Relaxed structures: KRb3Sr4Bi4

In KRb3Sr4Bi4, a fraction x of the Bi atoms was replaced by As. Every composition used one cell of 12 atoms with 4 of these sites, and the atoms and the lattice relaxed.

KRb3Sr4Bi4 (I4mm), relaxed in optPBE-vdW (VASP):
{"group": "I4mm", "cell": {"a": 8.06, "c": 17.55}, "sites": [["Bi", "2a", 0, 0, 0.1453], ["Bi", "2a", 0, 0, 0.6428], ["Bi", "4b", 0, 0.5, 0.3553], ["K", "2a", 0, 0, 0.4355], ["Rb", "2a", 0, 0, 0.9349], ["Rb", "4b", 0, 0.5, 0.0655], ["Sr", "8c", 0.2499, 0.2499, 0.75]]}

KRb3Sr4Bi4 (I4mm), relaxed in r2SCAN+SOC (our DFT code):
{"group": "I4mm", "cell": {"a": 8.102, "c": 17.411}, "sites": [["Bi", "2a", 0, 0, 0.1479], ["Bi", "2a", 0, 0, 0.6454], ["Bi", "4b", 0, 0.5, 0.3525], ["K", "2a", 0, 0, 0.4374], ["Rb", "2a", 0, 0, 0.9364], ["Rb", "4b", 0, 0.5, 0.0639], ["Sr", "8c", 0.25, 0.25, 0.75]]}

KRb3Sr4Bi3As (I4mm), relaxed in PBEsol (our DFT code):
{"group": "I4mm", "cell": {"a": 7.903, "c": 16.932}, "sites": [["As", "2a", 0, 0, 0.1609], ["Bi", "2a", 0, 0, 0.6405], ["Bi", "4b", 0, 0.5, 0.354], ["K", "2a", 0, 0, 0.9479], ["Rb", "2a", 0, 0, 0.4288], ["Rb", "4b", 0, 0.5, 0.0647], ["Sr", "8c", 0.246, 0.246, 0.2461]]}

KRb3Sr4Bi3As (I4mm), relaxed in r2SCAN (our DFT code):
{"group": "I4mm", "cell": {"a": 8.005, "c": 17.094}, "sites": [["As", "2a", 0, 0, 0.1614], ["Bi", "2a", 0, 0, 0.6415], ["Bi", "4b", 0, 0.5, 0.3527], ["K", "2a", 0, 0, 0.9491], ["Rb", "2a", 0, 0, 0.4292], ["Rb", "4b", 0, 0.5, 0.0643], ["Sr", "8c", 0.2459, 0.2459, 0.2462]]}

KRb3Sr4Bi3As (I4mm), relaxed in optPBE-vdW (VASP):
{"group": "I4mm", "cell": {"a": 7.97, "c": 17.231}, "sites": [["As", "2a", 0, 0, 0.1586], ["Bi", "2a", 0, 0, 0.6395], ["Bi", "4b", 0, 0.5, 0.355], ["K", "2a", 0, 0, 0.9474], ["Rb", "2a", 0, 0, 0.4288], ["Rb", "4b", 0, 0.5, 0.0654], ["Sr", "8c", 0.2462, 0.2462, 0.2462]]}

KRb3Sr4Bi3As (I4mm), relaxed in r2SCAN+SOC (our DFT code):
{"group": "I4mm", "cell": {"a": 8.006, "c": 17.083}, "sites": [["As", "2a", 0, 0, 0.1617], ["Bi", "2a", 0, 0, 0.6417], ["Bi", "4b", 0, 0.5, 0.3525], ["K", "2a", 0, 0, 0.9497], ["Rb", "2a", 0, 0, 0.4296], ["Rb", "4b", 0, 0.5, 0.0638], ["Sr", "8c", 0.246, 0.246, 0.2462]]}

KRb3Sr4Bi2As2 (Imm2), relaxed in PBEsol (our DFT code):
{"group": "Imm2", "cell": {"a": 7.773, "b": 7.89, "c": 16.519}, "sites": [["As", "2a", 0, 0, 0.8386], ["As", "2b", 0, 0.5, 0.1638], ["Bi", "2a", 0, 0, 0.3601], ["Bi", "2b", 0, 0.5, 0.6394], ["K", "2a", 0, 0, 0.0473], ["Rb", "2a", 0, 0, 0.5725], ["Rb", "2b", 0, 0.5, 0.4271], ["Rb", "2b", 0, 0.5, 0.9506], ["Sr", "8e", 0.2499, 0.2435, 0.7501]]}

KRb3Sr4Bi2As2 (Imm2), relaxed in r2SCAN (our DFT code):
{"group": "Imm2", "cell": {"a": 7.867, "b": 7.981, "c": 16.693}, "sites": [["As", "2a", 0, 0, 0.8382], ["As", "2b", 0, 0.5, 0.1645], ["Bi", "2a", 0, 0, 0.3591], ["Bi", "2b", 0, 0.5, 0.6404], ["K", "2a", 0, 0, 0.0466], ["Rb", "2a", 0, 0, 0.5721], ["Rb", "2b", 0, 0.5, 0.4275], ["Rb", "2b", 0, 0.5, 0.9509], ["Sr", "8e", 0.25, 0.2432, 0.7501]]}

KRb3Sr4Bi2As2 (Imm2), relaxed in optPBE-vdW (VASP):
{"group": "Imm2", "cell": {"a": 7.838, "b": 7.95, "c": 16.837}, "sites": [["As", "2a", 0, 0, 0.341], ["As", "2b", 0, 0.5, 0.6617], ["Bi", "2a", 0, 0, 0.8608], ["Bi", "2b", 0, 0.5, 0.1385], ["K", "2a", 0, 0, 0.5491], ["Rb", "2a", 0, 0, 0.0724], ["Rb", "2b", 0, 0.5, 0.4491], ["Rb", "2b", 0, 0.5, 0.9271], ["Sr", "8e", 0.2499, 0.2436, 0.2501]]}

KRb3Sr4Bi2As2 (Imm2), relaxed in r2SCAN+SOC (our DFT code):
{"group": "Imm2", "cell": {"a": 7.872, "b": 7.985, "c": 16.67}, "sites": [["As", "2a", 0, 0, 0.8379], ["As", "2b", 0, 0.5, 0.1648], ["Bi", "2a", 0, 0, 0.3589], ["Bi", "2b", 0, 0.5, 0.6407], ["K", "2a", 0, 0, 0.0463], ["Rb", "2a", 0, 0, 0.5718], ["Rb", "2b", 0, 0.5, 0.4278], ["Rb", "2b", 0, 0.5, 0.9512], ["Sr", "8e", 0.25, 0.2434, 0.7501]]}

KRb3Sr4BiAs3 (I4mm), relaxed in PBEsol (our DFT code):
{"group": "I4mm", "cell": {"a": 7.73, "c": 16.122}, "sites": [["As", "2a", 0, 0, 0.6606], ["As", "4b", 0, 0.5, 0.3447], ["Bi", "2a", 0, 0, 0.1395], ["K", "2a", 0, 0, 0.4526], ["Rb", "2a", 0, 0, 0.9264], ["Rb", "4b", 0, 0.5, 0.0581], ["Sr", "8c", 0.2472, 0.2472, 0.7538]]}

KRb3Sr4BiAs3 (I4mm), relaxed in r2SCAN (our DFT code):
{"group": "I4mm", "cell": {"a": 7.816, "c": 16.297}, "sites": [["As", "2a", 0, 0, 0.6611], ["As", "4b", 0, 0.5, 0.3441], ["Bi", "2a", 0, 0, 0.1404], ["K", "2a", 0, 0, 0.453], ["Rb", "2a", 0, 0, 0.9266], ["Rb", "4b", 0, 0.5, 0.0579], ["Sr", "8c", 0.2471, 0.2471, 0.7537]]}

KRb3Sr4BiAs3 (I4mm), relaxed in optPBE-vdW (VASP):
{"group": "I4mm", "cell": {"a": 7.797, "c": 16.439}, "sites": [["As", "2a", 0, 0, 0.1584], ["As", "4b", 0, 0.5, 0.3463], ["Bi", "2a", 0, 0, 0.6391], ["K", "2a", 0, 0, 0.9505], ["Rb", "2a", 0, 0, 0.4267], ["Rb", "4b", 0, 0.5, 0.0588], ["Sr", "8c", 0.2472, 0.2472, 0.2538]]}

KRb3Sr4BiAs3 (I4mm), relaxed in r2SCAN+SOC (our DFT code):
{"group": "I4mm", "cell": {"a": 7.818, "c": 16.285}, "sites": [["As", "2a", 0, 0, 0.1612], ["As", "4b", 0, 0.5, 0.344], ["Bi", "2a", 0, 0, 0.6406], ["K", "2a", 0, 0, 0.953], ["Rb", "2a", 0, 0, 0.4269], ["Rb", "4b", 0, 0.5, 0.0577], ["Sr", "8c", 0.2472, 0.2472, 0.2537]]}

KRb3Sr4As4 (I4mm), relaxed in PBEsol (our DFT code):
{"group": "I4mm", "cell": {"a": 7.624, "c": 15.71}, "sites": [["As", "2a", 0, 0, 0.1519], ["As", "2a", 0, 0, 0.6547], ["As", "4b", 0, 0.5, 0.3456], ["K", "2a", 0, 0, 0.943], ["Rb", "2a", 0, 0, 0.441], ["Rb", "4b", 0, 0.5, 0.0592], ["Sr", "8c", 0.25, 0.25, 0.2499]]}

KRb3Sr4As4 (I4mm), relaxed in r2SCAN (our DFT code):
{"group": "I4mm", "cell": {"a": 7.703, "c": 15.886}, "sites": [["As", "2a", 0, 0, 0.1554], ["As", "2a", 0, 0, 0.6523], ["As", "4b", 0, 0.5, 0.345], ["K", "2a", 0, 0, 0.4432], ["Rb", "2a", 0, 0, 0.9412], ["Rb", "4b", 0, 0.5, 0.0591], ["Sr", "8c", 0.25, 0.25, 0.2499]]}

KRb3Sr4As4 (I4mm), relaxed in optPBE-vdW (VASP):
{"group": "I4mm", "cell": {"a": 7.691, "c": 16.031}, "sites": [["As", "2a", 0, 0, 0.1503], ["As", "2a", 0, 0, 0.6534], ["As", "4b", 0, 0.5, 0.347], ["K", "2a", 0, 0, 0.942], ["Rb", "2a", 0, 0, 0.4404], ["Rb", "4b", 0, 0.5, 0.0599], ["Sr", "8c", 0.25, 0.25, 0.25]]}

KRb3Sr4As4 (I4mm), relaxed in r2SCAN+SOC (our DFT code):
{"group": "I4mm", "cell": {"a": 7.703, "c": 15.886}, "sites": [["As", "2a", 0, 0, 0.1523], ["As", "2a", 0, 0, 0.6554], ["As", "4b", 0, 0.5, 0.345], ["K", "2a", 0, 0, 0.9432], ["Rb", "2a", 0, 0, 0.4412], ["Rb", "4b", 0, 0.5, 0.0591], ["Sr", "8c", 0.25, 0.25, 0.7499]]}
